Relaxed structures: Pm-3m YZn(100) on F-43m ZnS(110)

10 cells of YZn(100) on 6 of ZnS(110), with [03-1] along [001]; the film is strained by +1.4% and −4.4% in the plane and +1.6% along its normal. The learned potential PET-MAD placed the film on the substrate, for up to three pairs of terminations. DFT then relaxed up to 6 Å on each side of the interface, with the rest of the substrate held and the rest of the film rigid, and the same atoms of each slab alone.

The interface (60 S, 40 Y and 100 Zn atoms), relaxed in r2SCAN+rVV10:
200
Lattice="0 10.7409 0 -11.3925 0 0 0 0 44.8" pbc="T T F"
S -7.597 4.121 6.573
S -3.799 4.121 6.573
S -0.002 4.121 6.573
S -7.597 9.491 6.573
S -3.799 9.491 6.573
S -0.002 9.491 6.573
Zn -9.497 3.067 7.139
Zn -5.699 3.067 7.139
Zn -1.902 3.067 7.139
Zn -9.497 8.438 7.139
Zn -5.699 8.438 7.139
Zn -1.902 8.438 7.139
Zn -11.391 5.366 8.514
Zn -7.593 5.366 8.514
Zn -3.796 5.366 8.514
Zn -11.391 10.737 8.514
Zn -7.593 10.737 8.514
Zn -3.796 10.737 8.514
S -9.493 1.343 8.615
S -5.695 1.343 8.615
S -1.898 1.343 8.615
S -9.493 6.714 8.615
S -5.695 6.714 8.615
S -1.898 6.714 8.615
Zn -9.493 2.696 10.521
Zn -5.695 2.696 10.521
Zn -1.898 2.696 10.521
S -11.391 4.047 10.472
S -7.594 4.047 10.472
S -3.796 4.047 10.472
Zn -9.493 8.066 10.521
Zn -5.695 8.066 10.521
Zn -1.898 8.066 10.521
S -11.391 9.418 10.472
S -7.594 9.418 10.472
S -3.796 9.418 10.472
Zn -7.595 0 12.392
Zn -3.797 0 12.392
Zn 0 0 12.392
S -9.494 1.343 12.392
S -5.696 1.343 12.392
S -1.899 1.343 12.392
Zn -7.595 5.37 12.392
Zn -3.797 5.37 12.392
Zn 0 5.37 12.392
S -9.494 6.713 12.392
S -5.696 6.713 12.392
S -1.899 6.713 12.392
Zn -9.494 2.685 14.291
Zn -5.696 2.685 14.291
Zn -1.899 2.685 14.291
S -7.595 4.028 14.291
S -3.797 4.028 14.291
S 0 4.028 14.291
Zn -9.494 8.056 14.291
Zn -5.696 8.056 14.291
Zn -1.899 8.056 14.291
S -7.595 9.398 14.291
S -3.797 9.398 14.291
S 0 9.398 14.291
Zn -7.595 0 16.189
Zn -3.797 0 16.189
Zn 0 0 16.189
S -9.494 1.343 16.189
S -5.696 1.343 16.189
S -1.899 1.343 16.189
Zn -7.595 5.37 16.189
Zn -3.797 5.37 16.189
Zn 0 5.37 16.189
S -9.494 6.713 16.189
S -5.696 6.713 16.189
S -1.899 6.713 16.189
Zn -9.494 2.685 18.088
Zn -5.696 2.685 18.088
Zn -1.899 2.685 18.088
S -7.595 4.028 18.088
S -3.797 4.028 18.088
S 0 4.028 18.088
Zn -9.494 8.056 18.088
Zn -5.696 8.056 18.088
Zn -1.899 8.056 18.088
S -7.595 9.398 18.088
S -3.797 9.398 18.088
S 0 9.398 18.088
S -9.549 1.197 19.81
S -5.648 1.246 19.924
Zn -11.368 5.417 19.949
Zn -7.572 5.471 19.938
S -1.908 1.338 19.996
Zn -3.881 5.443 19.962
S -1.912 6.672 19.972
S -9.475 6.763 20.05
Zn -0.062 10.647 20.031
Zn -7.591 10.715 19.992
S -5.722 6.856 20.126
Zn -3.73 10.646 20.061
Zn -9.69 2.758 21.428
S -7.72 3.902 21.622
Zn -5.707 2.713 21.662
Zn -2.024 2.891 21.704
S -0.062 4.129 21.878
S -3.946 4.211 21.916
S 0 9.204 21.86
Zn -1.811 7.683 22.048
Zn -9.389 8.041 22.029
S -3.6 9.282 21.988
S -7.616 9.56 21.986
Zn -5.696 8.298 22.086
S -9.674 1.352 23.3
S -5.546 1.593 23.681
S -2.151 1.72 23.736
Zn -7.508 0.396 23.902
Zn -7.881 4.118 23.913
Zn -5.233 4.887 23.92
Zn -11.204 10.416 23.883
Zn -2.463 9.838 24.008
Zn -0.074 2.883 24.084
S -1.676 6.369 24.165
S -9.424 7.19 24.306
S -5.916 8.132 24.562
Y -2.644 3.852 25.447
Y -10.663 5.159 25.63
Y -5.01 10.526 25.64
Y -0.392 8.273 25.699
Y -7.16 6.068 25.805
Y -3.716 7.19 25.799
Y -9.437 1.774 25.919
Y -8.328 9.162 25.853
Y -6.098 2.953 26.002
Y -1.478 0.687 26.154
Zn -3.811 1.865 27.503
Zn -0.386 3.046 27.598
Zn -4.815 5.051 27.595
Zn -10.51 10.298 27.645
Zn -7.182 0.642 27.654
Zn -8.489 4.056 27.671
Zn -1.525 5.985 27.678
Zn -2.731 9.298 27.679
Zn -9.491 7.132 27.781
Zn -5.995 8.305 27.775
Y -2.665 3.918 29.345
Y -0.416 8.242 29.332
Y -9.511 1.804 29.371
Y -6.141 2.894 29.409
Y -7.158 6.103 29.359
Y -3.779 7.156 29.445
Y -4.888 10.445 29.362
Y -1.462 0.741 29.459
Y -10.631 5.033 29.461
Y -8.329 9.315 29.456
Zn -7.205 0.731 31.188
Zn -3.788 1.805 31.188
Zn -0.37 2.879 31.188
Zn -8.345 3.953 31.188
Zn -4.927 5.027 31.188
Zn -1.509 6.101 31.188
Zn -9.484 7.175 31.188
Zn -6.066 8.249 31.188
Zn -2.648 9.324 31.188
Zn -10.623 10.398 31.188
Y -1.509 0.731 32.992
Y -9.484 1.805 32.992
Y -6.066 2.879 32.992
Y -2.648 3.953 32.992
Y -10.623 5.027 32.992
Y -7.205 6.101 32.992
Y -3.788 7.175 32.992
Y -0.37 8.249 32.992
Y -8.345 9.324 32.992
Y -4.927 10.398 32.992
Zn -7.202 0.73 34.789
Zn -3.784 1.804 34.789
Zn -0.366 2.879 34.789
Zn -8.341 3.953 34.789
Zn -4.923 5.027 34.789
Zn -1.505 6.101 34.789
Zn -9.48 7.175 34.789
Zn -6.062 8.249 34.789
Zn -2.645 9.323 34.789
Zn -10.619 10.397 34.789
Y -1.509 0.726 36.601
Y -9.484 1.8 36.601
Y -6.066 2.874 36.601
Y -2.648 3.948 36.601
Y -10.623 5.022 36.601
Y -7.205 6.096 36.601
Y -3.788 7.17 36.601
Y -0.37 8.244 36.601
Y -8.345 9.319 36.601
Y -4.927 10.393 36.601
Zn -7.203 0.728 38.262
Zn -3.785 1.802 38.262
Zn -0.367 2.876 38.262
Zn -8.342 3.95 38.262
Zn -4.925 5.024 38.262
Zn -1.507 6.098 38.262
Zn -9.482 7.172 38.262
Zn -6.064 8.246 38.262
Zn -2.646 9.32 38.262
Zn -10.621 10.395 38.262

The strained slab of Pm-3m YZn(100) alone (40 Y and 40 Zn atoms), relaxed in r2SCAN+rVV10:
80
Lattice="0 10.7409 0 -11.3925 0 0 0 0 25.6" pbc="T T F"
Y -1.524 0.711 6.63
Y -9.499 1.785 6.63
Y -6.081 2.86 6.63
Y -2.664 3.934 6.63
Y -10.638 5.008 6.63
Y -7.221 6.082 6.63
Y -3.803 7.156 6.63
Y -0.385 8.23 6.63
Y -8.36 9.304 6.63
Y -4.942 10.378 6.63
Zn -7.221 0.711 8.289
Zn -3.803 1.785 8.289
Zn -0.385 2.859 8.289
Zn -8.36 3.933 8.289
Zn -4.942 5.008 8.289
Zn -1.524 6.082 8.289
Zn -9.499 7.156 8.289
Zn -6.081 8.23 8.289
Zn -2.664 9.304 8.289
Zn -10.638 10.378 8.289
Y -1.524 0.712 10.127
Y -9.499 1.786 10.127
Y -6.081 2.86 10.127
Y -2.664 3.934 10.127
Y -10.638 5.008 10.127
Y -7.221 6.082 10.127
Y -3.803 7.156 10.127
Y -0.385 8.23 10.127
Y -8.36 9.304 10.127
Y -4.942 10.379 10.127
Zn -7.221 0.712 11.92
Zn -3.803 1.786 11.92
Zn -0.385 2.86 11.92
Zn -8.36 3.934 11.92
Zn -4.942 5.008 11.92
Zn -1.524 6.082 11.92
Zn -9.499 7.157 11.92
Zn -6.082 8.231 11.92
Zn -2.664 9.305 11.92
Zn -10.639 10.379 11.92
Y -1.524 0.712 13.724
Y -9.499 1.786 13.724
Y -6.082 2.86 13.724
Y -2.664 3.934 13.724
Y -10.639 5.008 13.724
Y -7.221 6.082 13.724
Y -3.803 7.157 13.724
Y -0.385 8.231 13.724
Y -8.36 9.305 13.724
Y -4.942 10.379 13.724
Zn -7.217 0.712 15.522
Zn -3.799 1.786 15.522
Zn -0.382 2.86 15.522
Zn -8.356 3.934 15.522
Zn -4.939 5.008 15.522
Zn -1.521 6.082 15.522
Zn -9.496 7.156 15.522
Zn -6.078 8.23 15.522
Zn -2.66 9.304 15.522
Zn -10.635 10.378 15.522
Y -1.525 0.707 17.333
Y -9.499 1.781 17.333
Y -6.082 2.855 17.333
Y -2.664 3.929 17.333
Y -10.639 5.003 17.333
Y -7.221 6.077 17.333
Y -3.803 7.152 17.333
Y -0.385 8.226 17.333
Y -8.36 9.3 17.333
Y -4.942 10.374 17.333
Zn -7.218 0.709 18.994
Zn -3.801 1.783 18.994
Zn -0.383 2.857 18.994
Zn -8.358 3.931 18.994
Zn -4.94 5.005 18.994
Zn -1.522 6.079 18.994
Zn -9.497 7.153 18.994
Zn -6.079 8.227 18.994
Zn -2.661 9.302 18.994
Zn -10.636 10.376 18.994

The interface (60 S, 40 Y and 100 Zn atoms), relaxed in r2SCAN+rVV10:
200
Lattice="0 10.7409 0 -11.3925 0 0 0 0 44.8" pbc="T T F"
S -7.597 4.121 6.742
S -3.799 4.121 6.742
S -0.002 4.121 6.742
S -7.597 9.491 6.742
S -3.799 9.491 6.742
S -0.002 9.491 6.742
Zn -9.497 3.067 7.307
Zn -5.699 3.067 7.307
Zn -1.902 3.067 7.307
Zn -9.497 8.438 7.307
Zn -5.699 8.438 7.307
Zn -1.902 8.438 7.307
Zn -11.391 5.366 8.682
Zn -7.593 5.366 8.682
Zn -3.796 5.366 8.682
Zn -11.391 10.737 8.682
Zn -7.593 10.737 8.682
Zn -3.796 10.737 8.682
S -9.493 1.343 8.784
S -5.695 1.343 8.784
S -1.898 1.343 8.784
S -9.493 6.714 8.784
S -5.695 6.714 8.784
S -1.898 6.714 8.784
S -11.391 4.047 10.64
S -7.594 4.047 10.64
S -3.796 4.047 10.64
S -11.391 9.418 10.64
S -7.594 9.418 10.64
S -3.796 9.418 10.64
Zn -9.493 2.696 10.69
Zn -5.695 2.696 10.69
Zn -1.898 2.696 10.69
Zn -9.493 8.066 10.69
Zn -5.695 8.066 10.69
Zn -1.898 8.066 10.69
Zn -7.595 0 12.56
Zn -3.797 0 12.56
Zn 0 0 12.56
S -9.494 1.343 12.56
S -5.696 1.343 12.56
S -1.899 1.343 12.56
Zn -7.595 5.37 12.56
Zn -3.797 5.37 12.56
Zn 0 5.37 12.56
S -9.494 6.713 12.56
S -5.696 6.713 12.56
S -1.899 6.713 12.56
Zn -9.494 2.685 14.459
Zn -5.696 2.685 14.459
Zn -1.899 2.685 14.459
S -7.595 4.028 14.459
S -3.797 4.028 14.459
S 0 4.028 14.459
Zn -9.494 8.056 14.459
Zn -5.696 8.056 14.459
Zn -1.899 8.056 14.459
S -7.595 9.398 14.459
S -3.797 9.398 14.459
S 0 9.398 14.459
Zn -7.595 0 16.358
Zn -3.797 0 16.358
Zn 0 0 16.358
S -9.494 1.343 16.358
S -5.696 1.343 16.358
S -1.899 1.343 16.358
Zn -7.595 5.37 16.358
Zn -3.797 5.37 16.358
Zn 0 5.37 16.358
S -9.494 6.713 16.358
S -5.696 6.713 16.358
S -1.899 6.713 16.358
Zn -9.494 2.685 18.257
Zn -5.696 2.685 18.257
Zn -1.899 2.685 18.257
S -7.595 4.028 18.257
S -3.797 4.028 18.257
S 0 4.028 18.257
Zn -9.494 8.056 18.257
Zn -5.696 8.056 18.257
Zn -1.899 8.056 18.257
S -7.595 9.398 18.257
S -3.797 9.398 18.257
S 0 9.398 18.257
Zn -7.571 0.003 20.146
Zn -0.007 0.027 20.116
S -9.486 1.317 20.064
S -1.921 1.332 20.132
S -5.695 1.363 20.135
Zn -0.004 5.398 20.14
S -1.934 6.667 20.11
Zn -3.819 5.319 20.222
Zn -7.608 5.371 20.2
S -9.494 6.72 20.211
S -5.69 6.692 20.217
Zn -3.821 10.722 20.175
Zn -9.507 2.765 21.853
S -0.026 9.318 21.903
Zn -1.94 2.738 21.953
Zn -5.746 2.772 21.984
S -0.021 4.059 22.029
Zn -1.923 8.015 21.968
S -7.529 9.36 21.989
Zn -5.657 8.028 22.133
Zn -9.452 8.119 22.086
S -3.77 9.379 22.077
S -7.656 4.094 22.196
S -3.818 4.065 22.231
S -9.481 1.127 23.456
S -5.681 1.254 23.714
Zn -11.285 10.539 23.841
S -1.807 1.334 23.853
S -1.782 6.778 23.931
Zn -3.728 0.032 23.98
Zn -7.571 10.654 23.978
Zn -0.278 4.992 24.161
S -5.807 7.235 24.415
S -9.468 7.655 24.493
Zn -8.146 4.099 24.573
Zn -3.763 4.203 24.688
Zn -0.357 8.056 25.263
Zn -7.434 8.685 25.401
Zn -5.779 2.635 25.534
Zn -1.604 3.004 25.519
Zn -9.022 1.674 25.62
Zn -6.179 5.197 25.575
Zn -3.524 6.767 25.564
Zn -10.341 3.868 25.822
Zn -4.064 9.344 25.912
Zn -1.182 10.461 25.884
Y -9.096 6.366 26.791
Y -9.884 9.596 26.845
Y -6.662 0.155 27.151
Y -3.333 1.063 27.24
Y -1.075 5.235 27.172
Y -5.57 7.481 27.448
Y -7.822 3.388 27.469
Y -4.284 4.22 27.523
Y -11.2 1.926 27.692
Y -2.078 8.476 27.694
Zn -10.217 4.453 29.031
Zn -7.947 8.578 29.043
Zn -11.013 7.36 29.066
Zn -4.461 9.715 29.132
Zn -8.82 0.875 29.161
Zn -5.551 2.046 29.237
Zn -2.093 3.148 29.241
Zn -6.675 5.384 29.236
Zn -3.253 6.336 29.336
Zn -1.035 10.67 29.31
Y -3.26 1.016 30.982
Y -11.235 2.09 30.982
Y -7.817 3.164 30.982
Y -4.399 4.238 30.982
Y -0.982 5.312 30.982
Y -8.956 6.387 30.982
Y -5.539 7.461 30.982
Y -2.121 8.535 30.982
Y -10.096 9.609 30.982
Y -6.678 10.683 30.982
Zn -8.956 1.016 32.786
Zn -5.539 2.09 32.786
Zn -2.121 3.164 32.786
Zn -10.096 4.238 32.786
Zn -6.678 5.312 32.786
Zn -3.26 6.387 32.786
Zn -11.235 7.461 32.786
Zn -7.817 8.535 32.786
Zn -4.399 9.609 32.786
Zn -0.982 10.683 32.786
Y -3.26 1.014 34.567
Y -11.235 2.088 34.567
Y -7.817 3.162 34.567
Y -4.399 4.236 34.567
Y -0.982 5.31 34.567
Y -8.956 6.384 34.567
Y -5.539 7.458 34.567
Y -2.121 8.532 34.567
Y -10.096 9.606 34.567
Y -6.678 10.68 34.567
Zn -8.956 1.014 36.427
Zn -5.539 2.088 36.427
Zn -2.121 3.162 36.427
Zn -10.096 4.236 36.427
Zn -6.678 5.31 36.427
Zn -3.26 6.384 36.427
Zn -11.235 7.458 36.427
Zn -7.817 8.533 36.427
Zn -4.399 9.607 36.427
Zn -0.982 10.681 36.427
Y -3.261 1.01 38.101
Y -11.236 2.084 38.101
Y -7.818 3.158 38.101
Y -4.4 4.232 38.101
Y -0.982 5.306 38.101
Y -8.957 6.38 38.101
Y -5.539 7.454 38.101
Y -2.122 8.528 38.101
Y -10.096 9.602 38.101
Y -6.679 10.676 38.101

The strained slab of Pm-3m YZn(100) alone (40 Y and 40 Zn atoms), relaxed in r2SCAN+rVV10:
80
Lattice="0 10.7409 0 -11.3925 0 0 0 0 25.6" pbc="T T F"
Zn -8.958 1.017 6.482
Zn -5.553 2.1 6.484
Zn -2.136 3.173 6.484
Zn -10.117 4.27 6.485
Zn -6.7 5.338 6.485
Zn -3.275 6.415 6.488
Zn -11.251 7.465 6.489
Zn -7.831 8.545 6.488
Zn -4.401 9.612 6.49
Zn -1.007 10.692 6.486
Y -3.276 1.031 8.224
Y -11.246 2.102 8.216
Y -7.833 3.178 8.217
Y -4.417 4.253 8.22
Y -1.002 5.322 8.227
Y -8.973 6.401 8.229
Y -5.553 7.475 8.229
Y -2.131 8.548 8.232
Y -10.11 9.622 8.224
Y -6.69 10.695 8.225
Zn -8.971 1.031 10.062
Zn -5.556 2.107 10.063
Zn -2.133 3.174 10.064
Zn -10.111 4.25 10.064
Zn -6.692 5.323 10.065
Zn -3.278 6.401 10.066
Zn -11.248 7.472 10.067
Zn -7.833 8.55 10.066
Zn -4.412 9.622 10.067
Zn -0.997 10.703 10.065
Y -3.275 1.03 11.881
Y -11.25 2.104 11.881
Y -7.832 3.178 11.881
Y -4.415 4.252 11.881
Y -0.997 5.327 11.881
Y -8.972 6.401 11.881
Y -5.554 7.475 11.881
Y -2.136 8.549 11.881
Y -10.111 9.623 11.881
Y -6.693 10.697 11.881
Zn -8.972 1.03 13.685
Zn -5.554 2.104 13.685
Zn -2.136 3.178 13.685
Zn -10.111 4.252 13.685
Zn -6.693 5.327 13.685
Zn -3.275 6.401 13.685
Zn -11.25 7.475 13.685
Zn -7.832 8.549 13.685
Zn -4.415 9.623 13.685
Zn -0.997 10.697 13.685
Y -3.275 1.028 15.466
Y -11.25 2.102 15.466
Y -7.832 3.176 15.466
Y -4.415 4.25 15.466
Y -0.997 5.324 15.466
Y -8.972 6.398 15.466
Y -5.554 7.472 15.466
Y -2.136 8.546 15.466
Y -10.111 9.62 15.466
Y -6.693 10.694 15.466
Zn -8.972 1.028 17.325
Zn -5.554 2.102 17.325
Zn -2.136 3.176 17.325
Zn -10.111 4.25 17.325
Zn -6.693 5.324 17.325
Zn -3.275 6.398 17.325
Zn -11.25 7.472 17.325
Zn -7.832 8.546 17.325
Zn -4.415 9.621 17.325
Zn -0.997 10.695 17.325
Y -3.276 1.024 18.999
Y -11.251 2.098 18.999
Y -7.833 3.172 18.999
Y -4.415 4.246 18.999
Y -0.998 5.32 18.999
Y -8.973 6.394 18.999
Y -5.555 7.468 18.999
Y -2.137 8.542 18.999
Y -10.112 9.616 18.999
Y -6.694 10.69 18.999
